Relaxed surfaces of MoTa3S6 (P63/mcm)

Miller indices refer to the conventional cell with roughly a = 5.7 Å, c = 12.3 Å. A slab's termination, or an adsorbate's site, needn't be the most stable one. Unless it was free, the lattice is the bulk crystal's, which may come from another functional.

A (0001) slab (4 Mo, 24 S and 12 Ta atoms), relaxed in r2SCAN:
40
Lattice="5.7576 0 0 0 9.9635 0 0 0 27.3684" pbc="T T F"
Mo 2.833 4.982 7.6
S 1.938 0 9.038
S 4.797 1.657 9.03
S 1.889 3.274 9.027
S 4.842 4.982 9.014
S 1.889 6.689 9.027
S 4.797 8.306 9.03
Ta 0.01 0 10.577
Ta 2.904 1.647 10.603
Ta 5.732 3.31 10.607
Ta 2.881 4.982 10.608
Ta 5.732 6.654 10.607
Ta 2.904 8.316 10.603
S 1.935 0 12.17
S 4.798 1.66 12.182
S 1.91 3.308 12.153
S 4.81 4.982 12.169
S 1.91 6.655 12.153
S 4.798 8.303 12.182
Mo 0.012 0 13.691
Mo 2.867 4.982 13.679
S 3.826 0 15.201
S 0.969 1.674 15.217
S 3.838 3.321 15.188
S 0.944 4.982 15.2
S 3.838 6.642 15.188
S 0.969 8.29 15.217
Ta 5.756 0 16.762
Ta 2.904 1.672 16.763
Ta 5.732 3.334 16.767
Ta 2.868 4.982 16.793
Ta 5.732 6.629 16.767
Ta 2.904 8.291 16.763
S 0.989 1.707 18.343
S 3.839 3.325 18.34
S 0.941 4.982 18.332
S 3.839 6.639 18.34
S 0.989 8.256 18.343
S 3.794 0 18.356
Mo 0.046 0 19.77

A (0001) slab with H added as an adsorbate (1 H, 8 Mo, 48 S and 24 Ta atoms, net moment 1.4 μB), relaxed in r2SCAN with the first 42 atoms held:
81
Lattice="5.7576 9.9635 0 -5.7576 9.9635 0 0 0 27.3684" pbc="T T F"
Mo 2.833 4.982 6.35
Mo 2.833 14.945 6.35
S 1.889 3.274 7.777
S -0.915 4.982 7.764
S 1.889 6.689 7.777
S -0.961 8.306 7.78
S 4.797 8.306 7.78
S -3.82 9.963 7.788
S 1.938 9.963 7.788
S -0.961 11.62 7.78
S 4.797 11.62 7.78
S 1.889 13.238 7.777
S -0.915 14.945 7.764
S 1.889 16.653 7.777
Ta -5.747 9.963 9.327
Ta 0.01 9.963 9.327
Ta -0.025 3.31 9.357
Ta -2.877 4.982 9.358
Ta -0.025 6.654 9.357
Ta -2.854 8.316 9.353
Ta 2.904 8.316 9.353
Ta -2.854 11.611 9.353
Ta 2.904 11.611 9.353
Ta -0.025 13.273 9.357
Ta -2.877 14.945 9.358
Ta -0.025 16.617 9.357
S -0.959 1.66 10.932
S 1.91 3.308 10.903
S -0.948 4.982 10.919
S 1.91 6.655 10.903
S -0.959 8.303 10.932
S 4.798 8.303 10.932
S -3.823 9.963 10.92
S 1.935 9.963 10.92
S -0.959 11.624 10.932
S 1.91 13.272 10.903
S -0.948 14.945 10.919
S 1.91 16.619 10.903
Mo 2.867 4.982 12.429
Mo -5.746 9.963 12.441
Mo 0.012 9.963 12.441
Mo 2.867 14.945 12.429
S -1.918 6.64 13.944
S 3.836 6.643 13.947
S -1.929 9.963 13.946
S 3.819 9.963 13.943
S -1.918 13.286 13.944
S 3.836 13.284 13.947
S 0.97 1.678 13.963
S 0.944 4.984 13.957
S -4.787 8.286 13.963
S 0.969 8.289 13.971
S 0.969 11.638 13.971
S 0.944 14.943 13.957
Ta -0.031 3.333 15.524
Ta -0.025 6.632 15.526
Ta -2.85 8.299 15.515
Ta 2.908 8.297 15.518
Ta 0.002 9.963 15.515
Ta 5.752 9.963 15.498
Ta -2.85 11.628 15.515
Ta 2.908 11.63 15.518
Ta -0.025 13.295 15.526
Ta -0.031 16.594 15.524
Ta 2.867 4.978 15.553
Ta 2.867 14.949 15.553
S -1.921 3.325 17.097
S 0.94 4.981 17.088
S -1.919 6.644 17.097
S 3.836 6.639 17.097
S -4.772 8.28 17.083
S 0.994 8.262 17.1
S -1.959 9.963 17.105
S 3.823 9.963 17.115
S -4.772 11.647 17.083
S 0.994 11.665 17.1
S -1.919 13.283 17.097
S 0.94 14.946 17.088
Mo -5.58 9.963 18.535
Mo 0.05 9.963 18.529
H -4.406 9.963 19.815
